Relaxed structures from a DFT study of Cu on Si's site at the Si core of the basal 30° Shockley partial in SiC (P63mc)

They can include metastable forms and reference structures, such as a clean host or a free molecule. Learned potentials proposed many of the starting structures, and made any amorphous part.

The defect in the perfect supercell (C448CuSi447, charge -2, net moment 1 μB), relaxed in r2SCAN:
896
Lattice="18.6574 -20.1532 -1.5388 18.6574 20.1532 1.5388 0 0 12.3107" pbc="T T T"
Si 17.775 -17.636 0.002
C 17.767 -15.732 0.001
Si 15.994 -15.118 0.001
Si 21.324 -15.118 0
C 15.991 -13.224 0.001
C 21.324 -13.223 0
Si 14.216 -12.597 0.001
Si 19.546 -12.598 0.001
Si 24.876 -12.597 0
C 14.215 -10.7 0
C 19.546 -10.699 0
C 24.877 -10.7 0
Si 10.66 -10.078 0
Si 15.992 -10.078 0
Si 21.323 -10.079 0
Si 26.653 -10.078 0
C 10.662 -8.19 -0.001
C 15.992 -8.188 0
C 21.323 -8.188 0
C 26.653 -8.189 0
Si 7.106 -7.556 -0.001
Si 12.437 -7.558 0
Si 17.769 -7.559 0
Si 23.099 -7.559 0
Si 28.431 -7.558 0.001
C 7.115 -5.666 -0.003
C 12.441 -5.663 -0.001
C 17.77 -5.663 0
C 23.099 -5.663 0
C 28.428 -5.664 0.001
Si 5.33 -5.034 0.004
Si 10.661 -5.04 -0.001
Si 15.992 -5.04 0
Si 21.323 -5.04 0
Si 26.654 -5.04 0.001
Si 31.988 -5.038 0.001
C 10.666 -3.151 -0.001
C 15.993 -3.151 0
C 21.322 -3.151 0
C 26.65 -3.151 0.001
C 31.976 -3.151 0.001
C 5.362 -3.149 -0.02
Si 3.557 -2.529 0.023
Si 8.885 -2.521 -0.002
Si 14.215 -2.52 0
Si 19.546 -2.52 0
Si 24.876 -2.52 0.001
Si 30.208 -2.521 0.001
C 3.559 -0.623 0.002
C 8.887 -0.625 -0.001
C 14.216 -0.626 0
C 19.546 -0.626 0
C 24.875 -0.625 0
C 30.204 -0.625 0.001
C 35.538 -0.626 0.003
Si 0.016 -0.002 0.035
Si 5.321 -0.006 0.001
Si 10.659 -0.003 -0.001
Si 15.992 -0.002 0
Si 21.323 -0.001 0
Si 26.654 -0.002 0.001
Si 31.989 -0.004 0.002
Si 20.431 -17.637 1.534
C 15.103 -15.738 1.54
C 20.435 -15.732 1.54
Si 18.657 -15.118 1.541
C 13.326 -13.227 1.539
C 18.657 -13.223 1.54
C 23.99 -13.223 1.54
Si 16.881 -12.597 1.539
Si 22.211 -12.597 1.539
C 11.55 -10.702 1.539
C 16.88 -10.699 1.539
C 22.211 -10.699 1.539
Si 13.326 -10.078 1.539
Si 18.657 -10.079 1.539
Si 23.988 -10.078 1.539
C 7.997 -8.191 1.538
C 13.327 -8.189 1.539
C 18.657 -8.188 1.539
C 23.988 -8.188 1.539
C 29.318 -8.19 1.539
Si 9.771 -7.557 1.538
Si 15.103 -7.558 1.539
Si 20.434 -7.559 1.539
Si 25.765 -7.558 1.539
C 9.777 -5.664 1.538
C 15.105 -5.663 1.539
C 20.434 -5.663 1.539
C 25.764 -5.663 1.54
C 31.093 -5.664 1.54
Si 7.995 -5.039 1.538
Si 13.327 -5.04 1.539
Si 18.657 -5.04 1.539
Si 23.988 -5.04 1.539
Si 29.321 -5.039 1.54
C 8.005 -3.151 1.537
C 13.329 -3.151 1.538
C 18.658 -3.151 1.539
C 23.986 -3.151 1.539
C 29.314 -3.151 1.54
Si 6.217 -2.525 1.535
Si 11.55 -2.521 1.538
Si 16.881 -2.52 1.539
Si 22.211 -2.52 1.539
Si 27.542 -2.52 1.54
Si 32.877 -2.522 1.541
C 6.223 -0.625 1.538
C 11.552 -0.625 1.538
C 16.881 -0.626 1.539
C 22.21 -0.626 1.539
C 27.539 -0.625 1.54
C 32.869 -0.624 1.54
C 0.893 -0.483 1.548
Si 2.638 -0.001 1.539
Si 7.991 -0.004 1.538
Si 13.325 -0.002 1.538
Si 18.657 -0.002 1.539
Si 23.988 -0.001 1.539
Si 29.32 -0.003 1.54
Si 34.661 -0.01 1.542
C 2.685 1.913 1.539
C 7.998 1.888 1.538
C 13.328 1.886 1.539
C 18.658 1.886 1.539
C 23.988 1.887 1.539
C 29.318 1.887 1.54
C 34.649 1.889 1.54
Si 4.443 2.525 1.538
Si 9.771 2.517 1.539
Si 15.103 2.518 1.539
Si 20.434 2.519 1.539
Si 25.766 2.518 1.539
Si 31.099 2.516 1.54
C 4.45 4.425 1.539
C 9.774 4.413 1.539
C 15.104 4.412 1.539
C 20.434 4.411 1.539
C 25.765 4.412 1.539
C 31.095 4.414 1.54
Si 7.995 5.036 1.539
Si 13.326 5.036 1.539
Si 18.657 5.037 1.539
Si 23.988 5.037 1.539
Si 29.32 5.036 1.54
C 7.997 6.927 1.539
C 13.326 6.923 1.539
C 18.657 6.923 1.539
C 23.988 6.924 1.538
C 29.318 6.925 1.539
Si 11.55 7.557 1.539
Si 16.881 7.558 1.539
Si 22.211 7.558 1.539
Si 27.542 7.557 1.539
C 16.88 9.448 1.539
C 22.212 9.448 1.538
C 11.549 9.45 1.539
C 27.542 9.45 1.538
Si 13.327 10.076 1.539
Si 18.659 10.079 1.539
Si 23.988 10.076 1.537
C 13.325 11.962 1.539
C 18.657 11.958 1.538
C 23.991 11.956 1.535
Si 15.106 12.597 1.54
Si 20.435 12.606 1.54
C 15.1 14.487 1.539
C 20.435 14.485 1.538
Si 18.655 15.125 1.542
C 18.589 16.943 1.46
Si 16.896 17.624 1.548
C 18.647 -18.24 1.555
Si 3.548 -2.528 3.04
Si 17.769 -17.629 3.08
C 17.765 -15.728 3.084
Si 15.992 -15.116 3.08
Si 21.321 -15.118 3.077
C 15.99 -13.223 3.079
C 21.323 -13.224 3.079
Si 14.215 -12.596 3.078
Si 19.546 -12.597 3.078
Si 24.876 -12.596 3.078
C 14.214 -10.7 3.078
C 19.546 -10.699 3.078
C 24.877 -10.7 3.078
Si 10.66 -10.078 3.078
Si 15.992 -10.078 3.078
Si 21.323 -10.079 3.078
Si 26.654 -10.078 3.078
C 10.662 -8.19 3.078
C 15.992 -8.188 3.078
C 21.323 -8.188 3.078
C 26.653 -8.189 3.078
Si 7.105 -7.556 3.077
Si 12.437 -7.558 3.078
Si 17.769 -7.559 3.078
Si 23.1 -7.558 3.078
Si 28.431 -7.558 3.078
C 7.114 -5.665 3.078
C 12.441 -5.663 3.078
C 17.77 -5.663 3.078
C 23.099 -5.663 3.078
C 28.428 -5.664 3.079
Si 5.328 -5.034 3.069
Si 10.661 -5.04 3.077
Si 15.992 -5.04 3.078
Si 21.323 -5.04 3.078
Si 26.654 -5.04 3.078
Si 31.988 -5.037 3.079
C 10.666 -3.151 3.078
C 15.993 -3.151 3.078
C 21.322 -3.151 3.078
C 26.65 -3.151 3.078
C 31.975 -3.15 3.08
C 5.355 -3.149 3.088
Si 8.884 -2.521 3.077
Si 14.215 -2.52 3.077
Si 19.546 -2.52 3.078
Si 24.876 -2.52 3.078
Si 30.207 -2.521 3.079
C 3.558 -0.622 3.074
C 8.887 -0.625 3.077
C 14.216 -0.626 3.077
C 19.546 -0.626 3.078
C 24.875 -0.625 3.078
C 30.204 -0.625 3.079
C 35.534 -0.623 3.081
Si 0.012 0.001 3.051
Si 5.321 -0.006 3.074
Si 10.659 -0.003 3.077
Si 15.992 -0.002 3.078
Si 21.323 -0.001 3.078
Si 26.654 -0.002 3.078
Si 31.988 -0.004 3.078
C 5.335 1.891 3.077
C 10.663 1.887 3.077
C 15.993 1.886 3.078
C 21.323 1.886 3.078
C 26.652 1.887 3.078
C 31.983 1.888 3.079
Si 7.105 2.516 3.078
Si 12.437 2.517 3.078
Si 17.769 2.518 3.078
Si 23.1 2.519 3.078
Si 28.432 2.517 3.078
Si 33.766 2.515 3.078
C 7.11 4.415 3.078
C 12.439 4.412 3.078
C 17.769 4.411 3.078
C 23.099 4.412 3.078
C 28.43 4.413 3.078
Si 5.331 5.038 3.078
Si 10.661 5.036 3.078
Si 15.992 5.037 3.078
Si 21.323 5.038 3.078
Si 26.654 5.037 3.078
Si 31.986 5.035 3.079
C 10.661 6.925 3.078
C 15.992 6.923 3.078
C 21.323 6.923 3.078
C 26.653 6.924 3.078
Si 8.884 7.556 3.078
Si 14.215 7.557 3.078
Si 19.546 7.558 3.078
Si 24.876 7.557 3.078
Si 30.207 7.556 3.078
C 14.214 9.449 3.078
C 19.546 9.448 3.078
C 24.877 9.449 3.077
C 8.884 9.452 3.078
Si 10.662 10.076 3.078
Si 15.993 10.077 3.078
Si 21.322 10.081 3.077
Si 26.652 10.076 3.077
C 15.99 11.958 3.078
C 21.325 11.96 3.077
Si 12.44 12.596 3.078
Si 17.769 12.601 3.078
Si 23.104 12.596 3.076
C 17.762 14.478 3.077
C 23.115 14.466 3.075
Si 15.998 15.119 3.079
Si 21.328 15.15 3.072
C 15.979 17 3.081
C 21.461 16.959 3.062
Cu 19.556 17.636 3.082
C 18.655 -18.263 4.619
Si 20.433 -17.64 4.614
C 15.101 -15.738 4.619
C 20.433 -15.738 4.617
Si 18.656 -15.116 4.618
C 13.326 -13.227 4.617
C 18.658 -13.223 4.618
C 23.989 -13.226 4.617
Si 16.881 -12.597 4.617
Si 22.211 -12.598 4.617
C 11.55 -10.702 4.617
C 16.88 -10.7 4.617
C 22.211 -10.7 4.617
Si 13.326 -10.078 4.617
Si 18.658 -10.078 4.617
Si 23.988 -10.078 4.617
C 7.998 -8.19 4.617
C 13.327 -8.189 4.617
C 18.657 -8.188 4.617
C 23.988 -8.188 4.617
C 29.317 -8.19 4.617
Si 9.772 -7.557 4.616
Si 15.103 -7.558 4.617
Si 20.434 -7.558 4.617
Si 25.765 -7.558 4.617
C 9.777 -5.664 4.617
C 15.105 -5.663 4.617
C 20.434 -5.663 4.617
C 25.763 -5.663 4.617
C 31.092 -5.664 4.618
Si 7.995 -5.038 4.615
Si 13.327 -5.04 4.616
Si 18.658 -5.04 4.617
Si 23.988 -5.04 4.617
Si 29.32 -5.039 4.618
C 8.007 -3.15 4.62
C 13.33 -3.151 4.616
C 18.658 -3.151 4.617
C 23.986 -3.151 4.617
C 29.313 -3.151 4.618
Si 6.222 -2.522 4.614
Si 11.55 -2.521 4.616
Si 16.881 -2.52 4.616
Si 22.211 -2.52 4.617
Si 27.541 -2.52 4.617
Si 32.866 -2.522 4.624
C 0.884 -0.622 4.613
C 6.223 -0.624 4.616
C 11.552 -0.625 4.616
C 16.881 -0.626 4.616
C 22.21 -0.626 4.617
C 27.539 -0.625 4.617
C 32.867 -0.624 4.62
Si 2.659 -0.012 4.604
Si 7.992 -0.003 4.616
Si 13.326 -0.002 4.616
Si 18.657 -0.002 4.617
Si 23.988 -0.001 4.617
Si 29.32 -0.003 4.618
Si 34.656 -0.006 4.612
C 2.665 1.889 4.615
C 7.998 1.888 4.617
C 13.328 1.887 4.616
C 18.658 1.886 4.617
C 23.988 1.887 4.617
C 29.317 1.888 4.618
C 34.646 1.891 4.621
Si 4.438 2.514 4.613
Si 9.771 2.517 4.617
Si 15.103 2.518 4.616
Si 20.434 2.519 4.617
Si 25.766 2.518 4.617
Si 31.098 2.516 4.617
C 4.443 4.415 4.616
C 9.774 4.413 4.617
C 15.104 4.412 4.617
C 20.434 4.411 4.617
C 25.765 4.412 4.617
C 31.095 4.414 4.617
Si 7.995 5.035 4.617
Si 13.326 5.036 4.617
Si 18.657 5.038 4.617
Si 23.988 5.037 4.617
Si 29.32 5.036 4.617
C 7.997 6.926 4.617
C 13.326 6.924 4.617
C 18.657 6.923 4.616
C 23.988 6.924 4.617
C 29.318 6.925 4.617
Si 11.55 7.557 4.617
Si 16.881 7.558 4.617
Si 22.211 7.559 4.616
Si 27.542 7.557 4.617
C 16.88 9.448 4.617
C 22.212 9.448 4.616
C 11.549 9.45 4.617
C 27.542 9.45 4.617
Si 13.328 10.076 4.617
Si 18.659 10.08 4.616
Si 23.988 10.076 4.617
C 13.325 11.962 4.617
C 18.657 11.959 4.617
C 23.991 11.957 4.618
Si 15.106 12.598 4.617
Si 20.433 12.609 4.612
C 15.1 14.488 4.618
C 20.432 14.491 4.61
Si 18.651 15.136 4.61
Si 16.887 17.627 4.62
C 18.569 16.955 4.699
Si 3.543 -2.522 6.141
Si 21.314 15.124 6.141
C 21.321 17.006 6.143
Si 19.528 17.629 6.12
Si 17.772 -17.64 6.157
C 17.768 -15.738 6.157
Si 15.993 -15.119 6.157
Si 21.32 -15.12 6.156
C 15.992 -13.226 6.156
C 21.323 -13.226 6.156
Si 14.216 -12.597 6.156
Si 19.546 -12.596 6.156
Si 24.876 -12.598 6.155
C 14.215 -10.701 6.155
C 19.546 -10.699 6.156
C 24.876 -10.701 6.156
Si 10.661 -10.078 6.155
Si 15.992 -10.078 6.156
Si 21.323 -10.078 6.156
Si 26.653 -10.078 6.156
C 10.662 -8.189 6.155
C 15.992 -8.188 6.155
C 21.323 -8.188 6.156
C 26.652 -8.189 6.156
Si 7.105 -7.555 6.154
Si 12.438 -7.558 6.155
Si 17.769 -7.558 6.155
Si 23.1 -7.558 6.156
Si 28.431 -7.558 6.156
C 7.109 -5.663 6.154
C 12.441 -5.663 6.155
C 17.77 -5.663 6.155
C 23.099 -5.663 6.156
C 28.427 -5.664 6.156
Si 5.325 -5.036 6.15
Si 10.661 -5.039 6.155
Si 15.993 -5.04 6.155
Si 21.323 -5.04 6.155
Si 26.653 -5.04 6.156
Si 31.984 -5.038 6.158
C 10.667 -3.151 6.156
C 15.994 -3.151 6.155
C 21.322 -3.151 6.155
C 26.649 -3.151 6.156
C 31.97 -3.151 6.162
C 5.332 -3.149 6.153
Si 8.886 -2.52 6.155
Si 14.216 -2.52 6.155
Si 19.546 -2.52 6.155
Si 24.876 -2.52 6.156
Si 30.203 -2.521 6.159
C 3.553 -0.624 6.153
C 8.888 -0.624 6.155
C 14.217 -0.625 6.155
C 19.546 -0.626 6.155
C 24.875 -0.625 6.156
C 30.203 -0.625 6.157
C 35.535 -0.625 6.157
Si 5.325 -0.006 6.152
Si 10.66 -0.002 6.155
Si 15.992 -0.002 6.155
Si 21.323 -0.001 6.155
Si 26.653 -0.002 6.156
Si 31.986 -0.003 6.157
C 5.33 1.888 6.154
C 10.663 1.887 6.155
C 15.993 1.886 6.155
C 21.323 1.886 6.155
C 26.652 1.887 6.156
C 31.981 1.888 6.158
Si 7.104 2.516 6.154
Si 12.437 2.518 6.155
Si 17.769 2.518 6.155
Si 23.1 2.519 6.156
Si 28.431 2.518 6.156
Si 33.763 2.515 6.157
C 7.108 4.414 6.155
C 12.439 4.412 6.155
C 17.769 4.411 6.155
C 23.099 4.412 6.155
C 28.429 4.413 6.156
Si 5.328 5.034 6.155
Si 10.661 5.036 6.155
Si 15.992 5.037 6.155
Si 21.323 5.038 6.155
Si 26.654 5.037 6.156
Si 31.985 5.035 6.157
C 10.662 6.925 6.156
C 15.992 6.923 6.155
C 21.323 6.923 6.155
C 26.653 6.924 6.155
Si 8.884 7.556 6.156
Si 14.215 7.556 6.155
Si 19.546 7.558 6.155
Si 24.876 7.557 6.156
Si 30.207 7.556 6.156
C 14.214 9.448 6.156
C 19.546 9.448 6.155
C 24.878 9.448 6.156
C 8.884 9.451 6.156
Si 10.662 10.076 6.156
Si 15.992 10.076 6.155
Si 21.322 10.08 6.154
Si 26.652 10.077 6.155
C 15.988 11.957 6.156
C 21.322 11.962 6.153
Si 12.44 12.596 6.156
Si 17.768 12.595 6.158
Si 23.097 12.6 6.152
C 17.761 14.469 6.162
C 23.1 14.49 6.152
Si 15.995 15.119 6.157
C 15.962 17.004 6.167
C 18.656 -18.265 7.696
Si 20.433 -17.641 7.698
C 15.101 -15.739 7.695
C 20.433 -15.738 7.695
Si 18.656 -15.117 7.694
C 13.326 -13.227 7.695
C 18.658 -13.223 7.694
C 23.989 -13.226 7.694
Si 16.881 -12.597 7.695
Si 22.211 -12.598 7.694
C 11.55 -10.702 7.694
C 16.881 -10.7 7.694
C 22.211 -10.7 7.694
Si 13.326 -10.078 7.694
Si 18.658 -10.078 7.695
Si 23.988 -10.078 7.694
C 7.997 -8.189 7.693
C 13.328 -8.189 7.694
C 18.657 -8.188 7.694
C 23.987 -8.188 7.694
C 29.317 -8.19 7.695
Si 9.771 -7.557 7.694
Si 15.103 -7.558 7.694
Si 20.434 -7.558 7.694
Si 25.765 -7.558 7.695
C 9.775 -5.663 7.693
C 15.105 -5.663 7.694
C 20.434 -5.663 7.694
C 25.763 -5.663 7.695
C 31.09 -5.665 7.696
Si 7.993 -5.038 7.693
Si 13.328 -5.04 7.694
Si 18.658 -5.04 7.694
Si 23.988 -5.04 7.695
Si 29.318 -5.039 7.695
C 13.331 -3.151 7.694
C 18.658 -3.151 7.694
C 23.986 -3.151 7.695
C 29.309 -3.151 7.696
C 7.999 -3.15 7.692
Si 6.213 -2.521 7.691
Si 11.553 -2.52 7.693
Si 16.881 -2.52 7.694
Si 22.211 -2.52 7.694
Si 27.539 -2.52 7.696
Si 32.872 -2.522 7.696
C 0.886 -0.624 7.696
C 6.22 -0.624 7.693
C 11.553 -0.625 7.693
C 16.881 -0.626 7.694
C 22.21 -0.626 7.694
C 27.539 -0.625 7.695
C 32.87 -0.625 7.696
Si 2.663 -0.008 7.694
Si 7.993 -0.003 7.693
Si 13.326 -0.002 7.694
Si 18.657 -0.002 7.694
Si 23.988 -0.001 7.695
Si 29.319 -0.002 7.696
Si 34.655 -0.006 7.696
C 2.664 1.888 7.694
C 7.997 1.888 7.694
C 13.328 1.887 7.694
C 18.658 1.886 7.694
C 23.987 1.886 7.694
C 29.317 1.888 7.695
C 34.648 1.888 7.696
Si 4.439 2.514 7.694
Si 9.771 2.517 7.694
Si 15.103 2.518 7.694
Si 20.434 2.519 7.694
Si 25.765 2.518 7.695
Si 31.097 2.517 7.696
C 4.442 4.414 7.694
C 9.773 4.413 7.694
C 15.104 4.412 7.694
C 20.434 4.411 7.694
C 25.764 4.412 7.695
C 31.094 4.414 7.695
Si 7.994 5.035 7.694
Si 13.327 5.037 7.694
Si 18.657 5.037 7.694
Si 23.988 5.037 7.694
Si 29.319 5.036 7.695
C 7.996 6.926 7.694
C 13.327 6.924 7.694
C 18.657 6.923 7.694
C 23.988 6.924 7.694
C 29.318 6.926 7.695
Si 11.55 7.557 7.694
Si 16.881 7.557 7.694
Si 22.211 7.559 7.694
Si 27.542 7.557 7.694
C 16.88 9.448 7.694
C 22.211 9.45 7.693
C 11.549 9.45 7.695
C 27.542 9.451 7.694
Si 13.327 10.076 7.694
Si 18.659 10.076 7.695
Si 23.987 10.079 7.693
C 13.325 11.962 7.695
C 18.658 11.957 7.696
C 23.988 11.964 7.693
Si 15.105 12.597 7.694
Si 20.433 12.601 7.691
C 15.098 14.487 7.697
C 20.433 14.49 7.691
Si 18.652 15.118 7.687
C 18.656 17.003 7.699
Si 16.879 17.629 7.69
Si 18.661 20.145 7.687
Si 17.77 -17.631 9.235
C 17.765 -15.73 9.229
Si 15.992 -15.116 9.233
Si 21.321 -15.118 9.234
C 15.99 -13.224 9.233
C 21.323 -13.224 9.233
Si 14.215 -12.597 9.234
Si 19.546 -12.597 9.234
Si 24.876 -12.597 9.233
C 14.215 -10.7 9.233
C 19.546 -10.699 9.233
C 24.877 -10.7 9.233
Si 10.661 -10.078 9.233
Si 15.992 -10.079 9.233
Si 21.323 -10.079 9.233
Si 26.653 -10.078 9.233
C 10.663 -8.19 9.232
C 15.992 -8.188 9.233
C 21.323 -8.188 9.233
C 26.652 -8.189 9.233
Si 7.105 -7.556 9.232
Si 12.438 -7.558 9.232
Si 17.769 -7.558 9.233
Si 23.1 -7.558 9.233
Si 28.431 -7.558 9.234
C 7.109 -5.663 9.232
C 12.441 -5.663 9.232
C 17.77 -5.663 9.233
C 23.099 -5.663 9.233
C 28.427 -5.664 9.234
Si 5.326 -5.036 9.234
Si 10.662 -5.039 9.232
Si 15.993 -5.04 9.233
Si 21.323 -5.04 9.233
Si 26.653 -5.04 9.234
Si 31.985 -5.039 9.234
C 10.668 -3.151 9.23
C 15.994 -3.151 9.233
C 21.322 -3.151 9.233
C 26.649 -3.151 9.234
C 31.973 -3.151 9.232
C 5.334 -3.149 9.229
Si 3.546 -2.522 9.239
Si 8.888 -2.52 9.229
Si 14.216 -2.52 9.233
Si 19.546 -2.52 9.233
Si 24.876 -2.52 9.234
Si 30.205 -2.521 9.233
C 3.554 -0.624 9.233
C 8.888 -0.624 9.231
C 14.217 -0.625 9.233
C 19.546 -0.626 9.233
C 24.875 -0.625 9.234
C 30.204 -0.625 9.234
C 35.537 -0.626 9.236
Si 5.326 -0.005 9.234
Si 10.66 -0.002 9.232
Si 15.992 -0.002 9.233
Si 21.323 -0.001 9.233
Si 26.653 -0.002 9.234
Si 31.987 -0.004 9.236
C 5.331 1.888 9.233
C 10.663 1.887 9.232
C 15.993 1.886 9.233
C 21.323 1.886 9.233
C 26.652 1.887 9.234
C 31.982 1.888 9.234
Si 7.104 2.516 9.233
Si 12.437 2.518 9.233
Si 17.769 2.518 9.233
Si 23.1 2.518 9.233
Si 28.431 2.518 9.234
Si 33.764 2.515 9.236
C 7.108 4.414 9.233
C 12.439 4.412 9.233
C 17.769 4.411 9.233
C 23.1 4.412 9.233
C 28.429 4.413 9.234
Si 5.328 5.034 9.234
Si 10.661 5.036 9.233
Si 15.992 5.037 9.233
Si 21.323 5.037 9.233
Si 26.654 5.037 9.233
Si 31.985 5.035 9.234
C 10.662 6.925 9.233
C 15.992 6.923 9.233
C 21.323 6.923 9.233
C 26.653 6.925 9.233
Si 8.884 7.556 9.233
Si 14.215 7.557 9.233
Si 19.546 7.557 9.233
Si 24.876 7.558 9.233
Si 30.207 7.556 9.233
C 14.215 9.449 9.233
C 19.547 9.446 9.233
C 8.884 9.451 9.233
C 24.877 9.45 9.232
Si 10.662 10.075 9.233
Si 15.993 10.077 9.233
Si 21.323 10.079 9.232
Si 26.652 10.077 9.232
C 15.991 11.961 9.233
C 21.323 11.963 9.232
Si 12.439 12.596 9.234
Si 17.771 12.598 9.233
Si 23.098 12.6 9.232
C 17.768 14.487 9.233
C 23.1 14.49 9.231
Si 15.993 15.115 9.234
Si 21.317 15.118 9.231
C 15.987 17.002 9.236
C 21.324 17.004 9.23
Si 19.541 17.63 9.233
C 18.649 -18.243 10.761
Si 20.432 -17.637 10.778
C 15.103 -15.738 10.772
C 20.435 -15.733 10.771
Si 18.657 -15.118 10.772
C 13.326 -13.227 10.772
C 18.657 -13.224 10.772
C 23.989 -13.223 10.771
Si 16.881 -12.597 10.772
Si 22.211 -12.597 10.772
C 11.55 -10.702 10.772
C 16.88 -10.7 10.772
C 22.211 -10.699 10.772
Si 13.326 -10.078 10.772
Si 18.657 -10.079 10.772
Si 23.988 -10.078 10.772
C 7.998 -8.191 10.77
C 13.327 -8.189 10.772
C 18.657 -8.188 10.772
C 23.988 -8.188 10.772
C 29.317 -8.19 10.772
Si 9.772 -7.557 10.771
Si 15.103 -7.558 10.772
Si 20.434 -7.559 10.772
Si 25.765 -7.558 10.772
C 9.777 -5.664 10.77
C 15.105 -5.663 10.772
C 20.434 -5.663 10.772
C 25.763 -5.663 10.773
C 31.092 -5.664 10.773
Si 7.996 -5.038 10.771
Si 13.327 -5.04 10.771
Si 18.658 -5.04 10.772
Si 23.988 -5.04 10.773
Si 29.32 -5.039 10.773
C 8.01 -3.15 10.764
C 13.33 -3.151 10.771
C 18.658 -3.151 10.772
C 23.986 -3.151 10.773
C 29.314 -3.151 10.773
Si 6.227 -2.522 10.768
Si 11.55 -2.521 10.771
Si 16.881 -2.52 10.772
Si 22.211 -2.52 10.772
Si 27.541 -2.52 10.773
Si 32.871 -2.522 10.771
C 0.887 -0.626 10.781
C 6.224 -0.623 10.769
C 11.552 -0.625 10.771
C 16.881 -0.626 10.772
C 22.21 -0.626 10.772
C 27.539 -0.625 10.773
C 32.87 -0.624 10.773
Si 2.661 -0.012 10.784
Si 7.993 -0.003 10.771
Si 13.326 -0.002 10.771
Si 18.657 -0.002 10.772
Si 23.988 -0.001 10.772
Si 29.32 -0.003 10.773
Si 34.659 -0.008 10.782
C 2.665 1.888 10.773
C 7.999 1.888 10.771
C 13.328 1.887 10.772
C 18.658 1.886 10.772
C 23.987 1.886 10.772
C 29.317 1.887 10.773
C 34.648 1.889 10.772
Si 4.438 2.514 10.774
Si 9.771 2.517 10.771
Si 15.103 2.518 10.772
Si 20.434 2.519 10.772
Si 25.765 2.518 10.773
Si 31.098 2.516 10.774
C 4.443 4.415 10.773
C 9.774 4.413 10.771
C 15.104 4.412 10.772
C 20.434 4.411 10.772
C 25.764 4.412 10.772
C 31.095 4.413 10.773
Si 7.995 5.035 10.772
Si 13.326 5.036 10.772
Si 18.657 5.037 10.772
Si 23.988 5.037 10.772
Si 29.32 5.036 10.773
C 7.997 6.926 10.771
C 13.326 6.924 10.772
C 18.657 6.923 10.772
C 23.988 6.924 10.771
C 29.318 6.925 10.772
Si 11.55 7.556 10.772
Si 16.881 7.557 10.772
Si 22.211 7.558 10.771
Si 27.542 7.557 10.772
C 16.88 9.448 10.772
C 22.212 9.449 10.771
C 11.549 9.45 10.772
C 27.542 9.451 10.771
Si 13.327 10.076 10.772
Si 18.659 10.076 10.771
Si 23.987 10.078 10.771
C 13.325 11.962 10.772
C 18.659 11.956 10.769
C 23.989 11.963 10.771
Si 15.105 12.597 10.773
Si 20.434 12.6 10.773
C 15.098 14.487 10.772
C 20.434 14.489 10.771
Si 18.654 15.116 10.778
C 18.658 17.003 10.769
Si 16.882 17.628 10.78
Si 18.662 20.143 10.784
C 5.335 1.891 12.31
C 10.663 1.887 12.31
C 15.993 1.886 12.311
C 21.323 1.886 12.311
C 26.652 1.887 12.311
C 31.983 1.888 12.312
Si 7.105 2.516 12.31
Si 12.437 2.518 12.31
Si 17.769 2.518 12.311
Si 23.1 2.519 12.311
Si 28.432 2.517 12.312
Si 33.766 2.515 12.313
C 7.11 4.415 12.31
C 12.439 4.412 12.311
C 17.769 4.411 12.311
C 23.1 4.412 12.311
C 28.43 4.413 12.311
Si 5.331 5.038 12.311
Si 10.661 5.036 12.311
Si 15.992 5.037 12.311
Si 21.323 5.038 12.311
Si 26.654 5.037 12.311
Si 31.986 5.035 12.312
C 10.662 6.925 12.311
C 15.992 6.923 12.311
C 21.323 6.923 12.31
C 26.654 6.924 12.311
Si 8.884 7.556 12.311
Si 14.215 7.556 12.311
Si 19.546 7.558 12.311
Si 24.877 7.557 12.31
Si 30.207 7.556 12.311
C 14.213 9.448 12.311
C 19.546 9.448 12.31
C 24.878 9.448 12.309
C 8.884 9.451 12.311
Si 10.662 10.075 12.311
Si 15.992 10.075 12.311
Si 21.323 10.079 12.311
Si 26.652 10.076 12.31
C 15.988 11.956 12.311
C 21.323 11.96 12.31
Si 12.44 12.596 12.312
Si 17.768 12.593 12.307
Si 23.098 12.599 12.312
C 17.761 14.466 12.302
C 23.102 14.489 12.31
Si 15.997 15.117 12.312
Si 21.317 15.121 12.319
C 15.972 17.003 12.307
C 21.328 17.003 12.313
Si 19.539 17.624 12.345
